Relaxed structures from a DFT study of COOH adsorbed on Mo(110) precovered with 7.1 F per nm²

They can include metastable forms and reference structures, such as a clean host or a free molecule. Learned potentials proposed many of the starting structures, and made any amorphous part.

A slab (CF8HMo64O2), relaxed in rev-vdW-DF2 with the first 32 atoms held:
76
Lattice="10.9074 0 0 -3.6358 10.2836 0 0 0 22.5" pbc="T T F"
Mo 0 0 6
Mo 2.727 0 6
Mo 5.454 0 6
Mo 8.181 0 6
Mo -0.909 2.571 6
Mo 1.818 2.571 6
Mo 4.545 2.571 6
Mo 7.272 2.571 6
Mo -1.818 5.142 6
Mo 0.909 5.142 6
Mo 3.636 5.142 6
Mo 6.363 5.142 6
Mo -2.727 7.713 6
Mo 0 7.713 6
Mo 2.727 7.713 6
Mo 5.454 7.713 6
Mo 0.909 1.285 8.226
Mo 3.636 1.285 8.226
Mo 6.363 1.285 8.226
Mo 9.089 1.285 8.226
Mo 0 3.856 8.226
Mo 2.727 3.856 8.226
Mo 5.454 3.856 8.226
Mo 8.181 3.856 8.226
Mo -0.909 6.427 8.226
Mo 1.818 6.427 8.226
Mo 4.545 6.427 8.226
Mo 7.272 6.427 8.226
Mo -1.818 8.998 8.226
Mo 0.909 8.998 8.226
Mo 3.636 8.998 8.226
Mo 6.363 8.998 8.226
Mo 0.029 0.013 10.444
Mo 2.73 0.015 10.46
Mo 8.173 0.002 10.466
Mo 1.819 2.579 10.467
Mo 4.544 2.575 10.461
Mo 7.272 2.566 10.466
Mo 9.994 2.578 10.454
Mo 0.888 5.148 10.457
Mo 3.631 5.124 10.456
Mo 6.341 5.147 10.457
Mo 9.084 5.149 10.479
Mo -2.728 7.719 10.492
Mo -0.018 7.721 10.497
Mo 2.714 7.705 10.47
Mo 5.453 7.711 10.465
Mo 1.83 10.268 10.48
Mo 9.116 1.176 12.633
Mo 0.743 1.269 12.631
Mo 3.79 1.292 12.641
Mo 8.121 4.019 12.634
Mo 1.828 6.282 12.615
Mo -0.904 6.52 12.641
Mo 6.248 9.052 12.568
Mo 6.332 1.432 12.656
Mo 0.02 3.712 12.653
Mo 2.535 3.848 12.651
Mo 5.614 3.839 12.657
Mo 4.403 6.346 12.658
Mo 7.324 6.45 12.652
Mo 3.613 8.809 12.708
Mo -1.678 9.075 12.736
Mo 0.844 9.166 12.672
O 6.142 7.521 14.144
F 7.731 1.223 14.234
F 3.129 2.541 14.208
F -1.38 3.935 14.226
F 4.811 4.937 14.237
F 0.535 6.576 14.228
F -2.122 7.398 14.155
F 1.334 0.083 14.278
C 4.906 8.075 14.278
F 2.22 9.034 14.315
O 4.625 8.276 15.569
H 3.721 8.659 15.627

A slab (CF8HMo64O2), relaxed in rev-vdW-DF2 with the first 32 atoms held:
76
Lattice="10.9074 0 0 -3.6358 10.2836 0 0 0 22.5" pbc="T T F"
Mo 0 0 6
Mo 2.727 0 6
Mo 5.454 0 6
Mo 8.181 0 6
Mo -0.909 2.571 6
Mo 1.818 2.571 6
Mo 4.545 2.571 6
Mo 7.272 2.571 6
Mo -1.818 5.142 6
Mo 0.909 5.142 6
Mo 3.636 5.142 6
Mo 6.363 5.142 6
Mo -2.727 7.713 6
Mo 0 7.713 6
Mo 2.727 7.713 6
Mo 5.454 7.713 6
Mo 0.909 1.285 8.226
Mo 3.636 1.285 8.226
Mo 6.363 1.285 8.226
Mo 9.089 1.285 8.226
Mo 0 3.856 8.226
Mo 2.727 3.856 8.226
Mo 5.454 3.856 8.226
Mo 8.181 3.856 8.226
Mo -0.909 6.427 8.226
Mo 1.818 6.427 8.226
Mo 4.545 6.427 8.226
Mo 7.272 6.427 8.226
Mo -1.818 8.998 8.226
Mo 0.909 8.998 8.226
Mo 3.636 8.998 8.226
Mo 6.363 8.998 8.226
Mo 0.039 0.033 10.425
Mo 5.449 7.7 10.437
Mo 2.719 0.017 10.463
Mo 8.162 0.009 10.456
Mo -0.91 2.575 10.454
Mo 1.818 2.591 10.469
Mo 4.532 2.579 10.462
Mo 7.28 2.562 10.458
Mo 0.897 5.143 10.469
Mo 3.627 5.142 10.458
Mo 6.346 5.151 10.463
Mo 9.079 5.153 10.489
Mo -2.726 7.718 10.488
Mo -0.016 7.718 10.512
Mo 2.725 7.701 10.479
Mo 1.824 10.27 10.478
Mo 6.231 8.999 12.527
Mo 9.114 1.165 12.63
Mo 3.77 1.259 12.63
Mo 0.014 3.731 12.642
Mo 5.576 3.808 12.59
Mo 8.13 3.985 12.637
Mo 1.819 6.285 12.615
Mo -0.91 6.512 12.645
Mo 0.735 1.271 12.653
Mo 6.325 1.436 12.657
Mo 2.552 3.873 12.688
Mo 7.294 6.38 12.707
Mo 4.498 6.52 12.698
Mo 3.609 8.839 12.666
Mo -1.736 9.058 12.732
Mo 0.819 9.171 12.68
F 4.293 4.648 14.021
F 7.718 1.165 14.225
F 2.918 2.349 14.182
F -1.374 3.942 14.235
F 0.544 6.651 14.221
F -2.089 7.361 14.181
F 2.253 9.061 14.243
F 1.264 0.043 14.312
O 5.927 6.711 14.368
C 6.156 8.027 14.397
O 6.342 8.459 15.639
H 6.625 9.397 15.601

A slab (CF8HMo64O2), relaxed in rev-vdW-DF2 with the first 32 atoms held:
76
Lattice="10.9074 0 0 -3.6358 10.2836 0 0 0 22.5" pbc="T T F"
Mo 0 0 6
Mo 2.727 0 6
Mo 5.454 0 6
Mo 8.181 0 6
Mo -0.909 2.571 6
Mo 1.818 2.571 6
Mo 4.545 2.571 6
Mo 7.272 2.571 6
Mo -1.818 5.142 6
Mo 0.909 5.142 6
Mo 3.636 5.142 6
Mo 6.363 5.142 6
Mo -2.727 7.713 6
Mo 0 7.713 6
Mo 2.727 7.713 6
Mo 5.454 7.713 6
Mo 0.909 1.285 8.226
Mo 3.636 1.285 8.226
Mo 6.363 1.285 8.226
Mo 9.089 1.285 8.226
Mo 0 3.856 8.226
Mo 2.727 3.856 8.226
Mo 5.454 3.856 8.226
Mo 8.181 3.856 8.226
Mo -0.909 6.427 8.226
Mo 1.818 6.427 8.226
Mo 4.545 6.427 8.226
Mo 7.272 6.427 8.226
Mo -1.818 8.998 8.226
Mo 0.909 8.998 8.226
Mo 3.636 8.998 8.226
Mo 6.363 8.998 8.226
Mo 7.258 2.56 10.448
Mo 3.631 5.135 10.45
Mo 0.025 7.733 10.449
Mo 2.738 7.715 10.44
Mo 5.451 0.005 10.473
Mo -0.902 2.549 10.472
Mo 1.79 2.573 10.477
Mo 4.55 2.56 10.455
Mo -1.815 5.144 10.469
Mo 0.916 5.139 10.46
Mo 6.373 5.135 10.494
Mo -2.701 7.713 10.462
Mo 5.476 7.691 10.502
Mo -3.629 10.262 10.484
Mo -0.897 10.28 10.465
Mo 4.553 10.264 10.461
Mo 8.99 1.224 12.601
Mo 3.568 1.43 12.63
Mo 8.221 3.647 12.648
Mo 2.867 3.861 12.64
Mo 5.377 3.954 12.642
Mo -0.87 6.352 12.567
Mo 1.776 6.412 12.63
Mo 4.581 6.46 12.603
Mo 3.514 9.026 12.609
Mo 6.436 1.164 12.681
Mo 1.082 1.273 12.685
Mo -0.139 3.798 12.71
Mo 7.376 6.427 12.67
Mo 0.983 8.792 12.675
Mo 6.566 8.94 12.71
Mo -1.844 9.101 12.666
F 6.643 3.12 14.115
F 5.838 5.666 14.122
F 4.723 8.123 14.072
F 9.815 0.175 14.2
F 4.885 0.95 14.175
F 2.208 5.078 14.248
O 8.7 5.704 14.227
F -0.463 8.868 14.244
F 0.543 2.552 14.322
C -1.254 4.745 14.312
H -0.265 3.799 15.611
O -0.938 4.516 15.589

A slab (CF8HMo64O2), relaxed in rev-vdW-DF2 with the first 32 atoms held:
76
Lattice="10.9074 0 0 -3.6358 10.2836 0 0 0 22.5" pbc="T T F"
Mo 0 0 6
Mo 2.727 0 6
Mo 5.454 0 6
Mo 8.181 0 6
Mo -0.909 2.571 6
Mo 1.818 2.571 6
Mo 4.545 2.571 6
Mo 7.272 2.571 6
Mo -1.818 5.142 6
Mo 0.909 5.142 6
Mo 3.636 5.142 6
Mo 6.363 5.142 6
Mo -2.727 7.713 6
Mo 0 7.713 6
Mo 2.727 7.713 6
Mo 5.454 7.713 6
Mo 0.909 1.285 8.226
Mo 3.636 1.285 8.226
Mo 6.363 1.285 8.226
Mo 9.089 1.285 8.226
Mo 0 3.856 8.226
Mo 2.727 3.856 8.226
Mo 5.454 3.856 8.226
Mo 8.181 3.856 8.226
Mo -0.909 6.427 8.226
Mo 1.818 6.427 8.226
Mo 4.545 6.427 8.226
Mo 7.272 6.427 8.226
Mo -1.818 8.998 8.226
Mo 0.909 8.998 8.226
Mo 3.636 8.998 8.226
Mo 6.363 8.998 8.226
Mo -1.812 5.138 10.449
Mo 5.44 7.672 10.431
Mo 2.718 0.009 10.46
Mo 5.466 0.002 10.467
Mo 10.903 0.003 10.482
Mo -0.907 2.572 10.456
Mo 1.829 2.564 10.464
Mo 4.535 2.579 10.472
Mo 7.282 2.558 10.451
Mo 3.636 5.129 10.472
Mo 6.363 5.131 10.475
Mo 0.909 5.159 10.459
Mo 0.012 7.715 10.467
Mo 2.729 7.718 10.481
Mo 8.166 7.712 10.457
Mo 4.57 10.245 10.505
Mo 9.073 1.269 12.615
Mo 6.289 1.4 12.605
Mo 0.039 3.76 12.595
Mo 2.55 3.863 12.642
Mo 7.446 6.425 12.625
Mo 4.419 6.454 12.642
Mo -0.93 6.588 12.648
Mo -1.673 8.992 12.61
Mo 0.931 9.116 12.602
Mo 0.77 1.242 12.654
Mo 3.765 1.267 12.683
Mo 5.66 3.86 12.669
Mo 8.164 3.97 12.663
Mo 1.878 6.269 12.678
Mo 3.717 8.865 12.713
Mo 6.37 8.924 12.718
F 2.099 0.357 14.086
F 7.493 0.597 14.099
F 3.374 2.758 14.193
F -1.307 3.909 14.225
F 4.981 5.131 14.206
F 0.448 6.415 14.233
F 2.19 8.712 14.214
F 6.698 7.395 14.31
O 10.312 1.136 14.388
C 6.61 10.099 14.463
H 6.69 8.675 15.672
O 6.732 9.659 15.706
